Relaxed structures: P6422 TaSi2(10-10) on Cmc21 BaMgF4(010)

3 cells of TaSi2(10-10) on 4 of BaMgF4(010), with [1-21-3] along [100]; the film is strained by +2.2% and −1.1% in the plane and −0.1% along its normal. The learned potential PET-MAD placed the film on the substrate, for up to three pairs of terminations. DFT then relaxed up to 6 Å on each side of the interface, with the rest of the substrate held and the rest of the film rigid, and the same atoms of each slab alone.

The interface (24 Ba, 96 F, 24 Mg, 54 Si and 27 Ta atoms), relaxed in r2SCAN+rVV10:
225
Lattice="8.217 0 0 0 11.5293 0 0 0 46.08" pbc="T T F"
F 2.054 4.315 6.54
F 6.163 4.315 6.54
F 2.054 10.079 6.54
F 6.163 10.079 6.54
F 2.054 1.431 6.916
F 6.163 1.431 6.916
F 2.054 7.196 6.916
F 6.163 7.196 6.916
Ba 4.106 2.891 7.404
Ba 8.214 2.891 7.404
Ba 4.106 8.656 7.404
Ba 8.214 8.656 7.404
Mg 2.055 5.606 7.981
Mg 6.163 5.606 7.981
Mg 2.055 11.371 7.981
Mg 6.163 11.371 7.981
F 0 5.572 8.152
F 4.108 5.572 8.152
F 0 11.337 8.152
F 4.108 11.337 8.152
F 2.054 3.886 9.062
F 6.162 3.886 9.062
F 2.054 9.651 9.062
F 6.162 9.651 9.062
F 2.054 0.961 9.614
F 6.163 0.961 9.614
F 2.054 6.726 9.614
F 6.163 6.726 9.614
F 0.001 2.664 10.443
F 4.109 2.664 10.443
F 0.001 8.429 10.443
F 4.109 8.429 10.443
Mg 2.055 2.69 10.585
Mg 6.164 2.69 10.585
Mg 2.055 8.455 10.585
Mg 6.164 8.455 10.585
Ba 0 5.752 11.413
Ba 4.109 5.752 11.413
Ba 0 11.516 11.413
Ba 4.109 11.516 11.413
F 2.054 4.199 11.771
F 6.163 4.199 11.771
F 2.054 9.963 11.771
F 6.163 9.963 11.771
F 2.054 1.515 12.14
F 6.163 1.515 12.14
F 2.054 7.279 12.14
F 6.163 7.279 12.14
F 0 4.397 13.662
F 4.109 4.397 13.662
F 0 10.162 13.662
F 4.109 10.162 13.662
F 0 1.317 14.03
F 4.109 1.317 14.03
F 0 7.081 14.03
F 4.109 7.081 14.03
Ba 2.054 2.869 14.388
Ba 6.163 2.869 14.388
Ba 2.054 8.634 14.388
Ba 6.163 8.634 14.388
Mg 0 5.569 15.215
Mg 4.109 5.569 15.215
Mg 0 11.334 15.215
Mg 4.109 11.334 15.215
F 2.054 5.54 15.339
F 6.163 5.54 15.339
F 2.054 11.304 15.339
F 6.163 11.304 15.339
F 0 3.819 16.144
F 4.109 3.819 16.144
F 0 9.584 16.144
F 4.109 9.584 16.144
F 0 0.937 16.779
F 4.109 0.937 16.779
F 0 6.702 16.779
F 4.109 6.702 16.779
F 2.054 2.657 17.585
F 6.163 2.657 17.585
F 2.054 8.422 17.585
F 6.163 8.422 17.585
Mg 0 2.687 17.709
Mg 4.109 2.687 17.709
Mg 0 8.452 17.709
Mg 4.109 8.452 17.709
Ba 2.054 5.752 18.535
Ba 6.163 5.752 18.535
Ba 2.054 11.516 18.535
Ba 6.163 11.516 18.535
F 0 4.199 18.894
F 4.109 4.199 18.894
F 0 9.963 18.894
F 4.109 9.963 18.894
F 0 1.515 19.262
F 4.109 1.515 19.262
F 0 7.279 19.262
F 4.109 7.279 19.262
F 2.054 4.397 20.784
F 6.163 4.397 20.784
F 2.054 10.162 20.784
F 6.163 10.162 20.784
F 2.054 1.317 21.152
F 6.163 1.317 21.152
F 2.054 7.081 21.152
F 6.163 7.081 21.152
Ba 0 8.671 21.432
Ba 8.211 2.838 21.542
Ba 4.103 2.862 21.507
Ba 4.113 8.636 21.471
F 4.116 11.224 22.329
Mg 2.118 11.332 22.331
Mg 6.11 11.343 22.345
Mg 2.044 5.591 22.378
Mg 6.158 5.575 22.363
F 0.006 11.422 22.419
F 8.213 5.496 22.494
F 4.098 5.614 22.473
F 1.847 9.551 23.246
F 6.383 9.569 23.215
F 5.987 3.826 23.338
F 2.215 3.928 23.468
F 2.213 1.033 23.808
F 6.045 0.991 23.892
F 6.196 6.675 24.018
F 1.971 6.642 24.086
F 4.113 8.335 24.177
F 8.212 2.665 24.445
Mg 2.283 8.456 24.845
Mg 5.966 8.546 24.808
Mg 1.937 2.628 24.909
Mg 6.276 2.619 24.911
F 8.185 8.421 24.983
F 4.087 2.714 25.148
Ba 0.056 11.134 25.156
Ba 4.143 5.432 25.525
Ba 8.113 5.95 25.727
F 2.281 10.095 25.748
F 5.878 10.212 25.704
F 6.33 4.194 25.976
F 1.601 1.357 26.275
F 1.808 4.152 26.298
Ba 3.992 0.271 26.365
F 5.524 7.628 26.448
F 6.685 1.22 26.45
F 2.903 7.533 26.509
Ta 4.239 7.95 28.272
Ta 6.983 0.44 28.45
Ta 1.56 4.135 28.451
Si 8.123 9.784 28.836
Si 5.35 5.846 29.017
Si 0.398 6.271 28.977
Si 3.085 10.053 29.021
Si 2.691 2.011 29.086
Si 5.757 2.51 29.134
Si 5.625 9.914 29.387
Si 2.858 6.118 29.494
Si 0.166 2.271 29.574
Ta 1.255 0.017 30.327
Ta 4.458 0.57 30.344
Ta 7.211 4.476 30.34
Ta 6.764 7.72 30.311
Ta 1.67 8.296 30.34
Ta 3.973 3.914 30.359
Si 4.225 8.014 31.03
Si 6.974 0.321 31.115
Si 1.481 4.176 31.145
Si 2.662 1.98 31.727
Si 5.793 2.504 31.731
Si 5.398 5.84 31.706
Si 0.318 6.358 31.722
Si 8.124 9.666 31.697
Si 3.058 10.182 31.704
Ta 5.594 9.927 32.348
Ta 0.124 2.241 32.389
Ta 2.862 6.096 32.372
Si 4.469 0.68 33.031
Si 3.976 3.807 33.042
Si 7.206 4.531 33.024
Si 6.718 7.646 33.019
Si 1.729 8.379 33.023
Si 1.24 11.479 33.023
Si 6.962 0.319 33.701
Si 1.487 4.172 33.708
Si 4.227 8.012 33.685
Ta 2.628 1.921 34.448
Ta 5.367 5.764 34.448
Ta 8.106 9.607 34.448
Ta 5.822 2.569 34.451
Ta 0.344 6.412 34.451
Ta 3.083 10.255 34.451
Si 0.117 2.246 35.204
Si 2.856 6.089 35.204
Si 5.595 9.932 35.204
Si 1.265 0.049 35.82
Si 4.448 0.6 35.819
Si 4.004 3.892 35.82
Si 7.187 4.443 35.819
Si 6.743 7.735 35.82
Si 1.709 8.286 35.819
Ta 6.963 0.323 36.467
Ta 1.486 4.166 36.467
Ta 4.224 8.009 36.467
Si 2.606 1.848 37.087
Si 5.85 2.646 37.087
Si 5.345 5.691 37.087
Si 0.372 6.489 37.087
Si 8.084 9.534 37.087
Si 3.111 10.332 37.087
Si 0.116 2.243 37.869
Si 2.855 6.086 37.869
Si 5.594 9.929 37.869
Ta 4.494 0.692 38.516
Ta 3.964 3.797 38.518
Ta 7.233 4.535 38.516
Ta 6.703 7.64 38.518
Ta 1.755 8.378 38.516
Ta 1.225 11.483 38.518
Si 6.967 0.32 39.214
Si 1.489 4.163 39.214
Si 4.228 8.006 39.214
Si 2.373 1.91 39.647
Si 6.097 2.578 39.646
Si 5.112 5.753 39.647
Si 0.619 6.421 39.646
Si 7.851 9.596 39.647
Si 3.358 10.264 39.646

The strained slab of P6422 TaSi2(10-10) alone (54 Si and 27 Ta atoms), relaxed in r2SCAN+rVV10:
81
Lattice="8.217 0 0 0 11.5293 0 0 0 25.6" pbc="T T F"
Ta 6.942 0.305 7.195
Ta 1.464 4.148 7.195
Ta 4.203 7.991 7.195
Si 2.676 2.009 7.583
Si 5.713 2.434 7.578
Si 5.416 5.852 7.582
Si 0.236 6.277 7.578
Si 8.154 9.695 7.583
Si 2.975 10.12 7.579
Si 0.102 2.222 8.22
Si 2.841 6.065 8.22
Si 5.58 9.908 8.22
Ta 1.255 0.008 9.002
Ta 4.413 0.589 9.004
Ta 3.993 3.851 9.002
Ta 7.152 4.432 9.004
Ta 6.733 7.694 9.002
Ta 1.673 8.275 9.004
Si 6.942 0.301 9.793
Si 1.464 4.144 9.792
Si 4.203 7.987 9.792
Si 2.637 1.965 10.379
Si 5.769 2.477 10.379
Si 5.376 5.808 10.379
Si 0.291 6.32 10.379
Si 8.115 9.651 10.379
Si 3.03 10.163 10.379
Ta 0.094 2.222 11.051
Ta 2.833 6.066 11.051
Ta 5.572 9.909 11.052
Si 4.447 0.667 11.698
Si 3.96 3.776 11.697
Si 7.186 4.51 11.698
Si 6.699 7.619 11.697
Si 1.708 8.353 11.698
Si 1.221 11.462 11.697
Si 6.942 0.301 12.381
Si 1.464 4.144 12.381
Si 4.203 7.987 12.381
Ta 2.606 1.898 13.124
Ta 5.8 2.546 13.126
Ta 5.345 5.741 13.124
Ta 0.322 6.389 13.126
Ta 8.084 9.584 13.124
Ta 3.061 10.232 13.126
Si 0.095 2.223 13.879
Si 2.834 6.066 13.879
Si 5.573 9.909 13.879
Si 1.243 0.026 14.495
Si 4.426 0.577 14.495
Si 3.982 3.869 14.495
Si 7.165 4.42 14.495
Si 6.721 7.712 14.495
Si 1.687 8.264 14.495
Ta 6.942 0.3 15.143
Ta 1.464 4.143 15.143
Ta 4.203 7.986 15.143
Si 2.584 1.825 15.763
Si 5.828 2.623 15.763
Si 5.323 5.668 15.763
Si 0.35 6.466 15.763
Si 8.062 9.511 15.763
Si 3.089 10.309 15.763
Si 0.094 2.22 16.544
Si 2.833 6.063 16.544
Si 5.572 9.906 16.544
Ta 4.473 0.669 17.191
Ta 3.942 3.774 17.194
Ta 7.212 4.512 17.191
Ta 6.681 7.617 17.194
Ta 1.733 8.355 17.191
Ta 1.203 11.46 17.194
Si 6.945 0.297 17.89
Si 1.467 4.14 17.89
Si 4.206 7.983 17.89
Si 2.351 1.887 18.322
Si 6.076 2.555 18.322
Si 5.09 5.73 18.322
Si 0.598 6.398 18.322
Si 7.829 9.573 18.322
Si 3.337 10.241 18.322

The interface (24 Ba, 96 F, 24 Mg, 54 Si and 27 Ta atoms), relaxed in r2SCAN+rVV10:
225
Lattice="8.217 0 0 0 11.5293 0 0 0 48" pbc="T T F"
F 2.054 4.315 7.423
F 6.163 4.315 7.423
F 2.054 10.079 7.423
F 6.163 10.079 7.423
F 2.054 1.431 7.798
F 6.163 1.431 7.798
F 2.054 7.196 7.798
F 6.163 7.196 7.798
Ba 4.106 2.891 8.287
Ba 8.214 2.891 8.287
Ba 4.106 8.656 8.287
Ba 8.214 8.656 8.287
Mg 2.055 5.606 8.864
Mg 6.163 5.606 8.864
Mg 2.055 11.371 8.864
Mg 6.163 11.371 8.864
F 0 5.572 9.035
F 4.108 5.572 9.035
F 0 11.337 9.035
F 4.108 11.337 9.035
F 2.054 3.886 9.945
F 6.162 3.886 9.945
F 2.054 9.651 9.945
F 6.162 9.651 9.945
F 2.054 0.961 10.496
F 6.163 0.961 10.496
F 2.054 6.726 10.496
F 6.163 6.726 10.496
F 0.001 2.664 11.325
F 4.109 2.664 11.325
F 0.001 8.429 11.325
F 4.109 8.429 11.325
Mg 2.055 2.69 11.468
Mg 6.164 2.69 11.468
Mg 2.055 8.455 11.468
Mg 6.164 8.455 11.468
Ba 0 5.752 12.296
Ba 4.109 5.752 12.296
Ba 0 11.516 12.296
Ba 4.109 11.516 12.296
F 2.054 4.199 12.654
F 6.163 4.199 12.654
F 2.054 9.963 12.654
F 6.163 9.963 12.654
F 2.054 1.515 13.022
F 6.163 1.515 13.022
F 2.054 7.279 13.022
F 6.163 7.279 13.022
F 0 4.397 14.544
F 4.109 4.397 14.544
F 0 10.162 14.544
F 4.109 10.162 14.544
F 0 1.317 14.912
F 4.109 1.317 14.912
F 0 7.081 14.912
F 4.109 7.081 14.912
Ba 2.054 2.869 15.271
Ba 6.163 2.869 15.271
Ba 2.054 8.634 15.271
Ba 6.163 8.634 15.271
Mg 0 5.569 16.097
Mg 4.109 5.569 16.097
Mg 0 11.334 16.097
Mg 4.109 11.334 16.097
F 2.054 5.54 16.221
F 6.163 5.54 16.221
F 2.054 11.304 16.221
F 6.163 11.304 16.221
F 0 3.819 17.027
F 4.109 3.819 17.027
F 0 9.584 17.027
F 4.109 9.584 17.027
F 0 0.937 17.662
F 4.109 0.937 17.662
F 0 6.702 17.662
F 4.109 6.702 17.662
F 2.054 2.657 18.468
F 6.163 2.657 18.468
F 2.054 8.422 18.468
F 6.163 8.422 18.468
Mg 0 2.687 18.592
Mg 4.109 2.687 18.592
Mg 0 8.452 18.592
Mg 4.109 8.452 18.592
Ba 2.054 5.752 19.418
Ba 6.163 5.752 19.418
Ba 2.054 11.516 19.418
Ba 6.163 11.516 19.418
F 0 4.199 19.777
F 4.109 4.199 19.777
F 0 9.963 19.777
F 4.109 9.963 19.777
F 0 1.515 20.145
F 4.109 1.515 20.145
F 0 7.279 20.145
F 4.109 7.279 20.145
F 2.054 4.397 21.667
F 6.163 4.397 21.667
F 2.054 10.162 21.667
F 6.163 10.162 21.667
F 2.054 1.317 22.035
F 6.163 1.317 22.035
F 2.054 7.081 22.035
F 6.163 7.081 22.035
Ba 0.002 2.883 22.351
Ba 4.108 2.853 22.398
Ba 0 8.63 22.405
Ba 4.107 8.641 22.386
Mg 2.074 5.552 23.221
Mg 6.139 5.554 23.22
Mg 6.191 11.355 23.249
F 4.107 5.448 23.321
F 8.216 11.316 23.318
Mg 2.025 11.352 23.252
F 8.215 5.546 23.379
F 4.107 11.412 23.42
F 6.239 3.737 24.132
F 2.119 9.582 24.112
F 6.081 9.607 24.141
F 1.991 3.744 24.153
F 2.138 6.746 24.719
F 6.061 6.752 24.72
F 1.967 0.906 24.938
F 6.256 0.904 24.944
F 8.205 8.418 25.385
F 4.115 2.491 25.588
Mg 1.984 8.469 25.709
F 4.1 8.54 25.689
Mg 6.21 8.475 25.722
Mg 2.103 2.693 25.811
Mg 6.131 2.705 25.789
F 0.008 2.62 25.907
Ba 8.191 5.711 26.334
Ba 4.127 11.314 26.36
Ba 4.075 5.971 26.642
F 6.052 4.324 26.739
F 1.979 10.082 26.726
Ba 0.007 0.018 26.807
F 2.133 4.292 26.799
F 6.24 10.062 26.802
F 1.883 7.256 27.179
F 6.281 7.272 27.19
F 2.328 1.465 27.599
F 6.016 1.625 27.59
Si 5.951 1.579 29.437
Si 2.524 1.427 29.471
Si 8.073 9.023 29.507
Si 3.275 9.238 29.501
Si 5.334 5.149 29.624
Si 0.532 5.336 29.613
Si 0.134 1.432 30.029
Si 2.919 5.276 30.096
Si 5.674 9.156 30.084
Ta 4.088 3.052 30.724
Ta 7.194 3.644 30.742
Ta 6.842 6.924 30.721
Ta 1.742 7.5 30.708
Ta 1.372 10.774 30.704
Ta 4.465 11.38 30.677
Si 1.547 3.386 31.416
Si 4.291 7.216 31.423
Si 7.01 11.03 31.418
Si 2.716 1.171 32.134
Si 5.844 1.704 32.136
Si 5.44 5.03 32.134
Si 0.386 5.564 32.129
Si 8.179 8.871 32.092
Si 3.144 9.393 32.086
Ta 0.169 1.445 32.738
Ta 2.912 5.291 32.807
Ta 5.662 9.127 32.812
Si 4.025 3.002 33.416
Si 7.28 3.721 33.42
Si 6.765 6.85 33.416
Si 1.807 7.579 33.405
Si 1.292 10.691 33.401
Si 4.542 11.411 33.407
Si 1.538 3.36 34.064
Si 4.283 7.21 34.078
Si 7.034 11.058 34.061
Ta 2.687 1.12 34.829
Ta 5.881 1.768 34.832
Ta 5.426 4.963 34.829
Ta 0.403 5.611 34.832
Ta 8.165 8.806 34.829
Ta 3.142 9.454 34.832
Si 0.176 1.447 35.58
Si 2.916 5.29 35.58
Si 5.654 9.133 35.58
Si 4.085 3.088 36.222
Si 7.222 3.647 36.223
Si 6.824 6.931 36.222
Si 1.744 7.49 36.223
Si 1.346 10.774 36.222
Si 4.483 11.333 36.223
Ta 1.546 3.364 36.848
Ta 4.285 7.207 36.848
Ta 7.024 11.05 36.848
Si 2.66 1.087 37.542
Si 5.91 1.801 37.544
Si 5.399 4.93 37.542
Si 0.432 5.644 37.544
Si 8.138 8.773 37.542
Si 3.171 9.487 37.544
Si 0.175 1.445 38.096
Si 2.914 5.288 38.096
Si 5.653 9.131 38.096
Ta 4.054 3.042 38.924
Ta 7.256 3.688 38.92
Ta 6.793 6.885 38.924
Ta 1.778 7.532 38.92
Ta 1.315 10.728 38.924
Ta 4.517 11.375 38.92
Si 1.541 3.372 39.694
Si 4.28 7.215 39.694
Si 7.019 11.058 39.694
Si 2.659 1.01 40.345
Si 5.937 1.861 40.347
Si 5.398 4.854 40.345
Si 0.459 5.704 40.347
Si 8.137 8.697 40.345
Si 3.198 9.547 40.347
Ta 0.19 1.433 40.675
Ta 2.928 5.277 40.675
Ta 5.668 9.12 40.675

The strained slab of P6422 TaSi2(10-10) alone (54 Si and 27 Ta atoms), relaxed in r2SCAN+rVV10:
81
Lattice="8.217 0 0 0 11.5293 0 0 0 25.6" pbc="T T F"
Si 2.546 1.297 7.189
Si 5.998 1.456 7.191
Si 5.285 5.14 7.189
Si 0.52 5.299 7.191
Si 8.024 8.983 7.189
Si 3.26 9.142 7.191
Si 0.163 1.377 7.709
Si 2.902 5.22 7.709
Si 5.641 9.063 7.709
Ta 4.088 3.005 8.363
Ta 7.193 3.592 8.362
Ta 6.827 6.848 8.363
Ta 1.715 7.435 8.362
Ta 1.349 10.691 8.363
Ta 4.454 11.278 8.362
Si 1.532 3.299 9.043
Si 4.271 7.142 9.043
Si 7.01 10.985 9.043
Si 2.694 1.109 9.757
Si 5.848 1.645 9.759
Si 5.433 4.952 9.757
Si 0.37 5.489 9.759
Si 8.172 8.795 9.757
Si 3.11 9.332 9.759
Ta 0.163 1.377 10.438
Ta 2.902 5.22 10.438
Ta 5.641 9.063 10.438
Si 4.012 2.939 11.058
Si 7.271 3.658 11.058
Si 6.751 6.782 11.058
Si 1.793 7.502 11.058
Si 1.273 10.625 11.058
Si 4.532 11.345 11.058
Si 1.533 3.299 11.716
Si 4.272 7.142 11.716
Si 7.011 10.986 11.716
Ta 2.675 1.053 12.476
Ta 5.868 1.701 12.478
Ta 5.413 4.896 12.476
Ta 0.39 5.544 12.478
Ta 8.152 8.739 12.476
Ta 3.129 9.387 12.478
Si 0.164 1.38 13.227
Si 2.903 5.223 13.227
Si 5.642 9.066 13.227
Si 4.072 3.021 13.868
Si 7.209 3.58 13.869
Si 6.811 6.864 13.868
Si 1.731 7.423 13.869
Si 1.333 10.707 13.868
Si 4.47 11.266 13.869
Ta 1.534 3.297 14.495
Ta 4.273 7.14 14.495
Ta 7.012 10.983 14.495
Si 2.647 1.02 15.189
Si 5.897 1.734 15.191
Si 5.386 4.864 15.189
Si 0.419 5.577 15.191
Si 8.126 8.707 15.189
Si 3.158 9.42 15.191
Si 0.163 1.378 15.742
Si 2.902 5.221 15.742
Si 5.641 9.065 15.742
Ta 4.042 2.975 16.57
Ta 7.243 3.622 16.566
Ta 6.78 6.818 16.57
Ta 1.765 7.465 16.566
Ta 1.302 10.661 16.57
Ta 4.504 11.308 16.566
Si 1.528 3.305 17.34
Si 4.267 7.148 17.34
Si 7.006 10.991 17.34
Si 2.646 0.944 17.991
Si 5.924 1.794 17.994
Si 5.385 4.787 17.991
Si 0.446 5.637 17.994
Si 8.124 8.63 17.991
Si 3.185 9.48 17.994
Ta 0.177 1.367 18.322
Ta 2.916 5.21 18.322
Ta 5.655 9.053 18.322
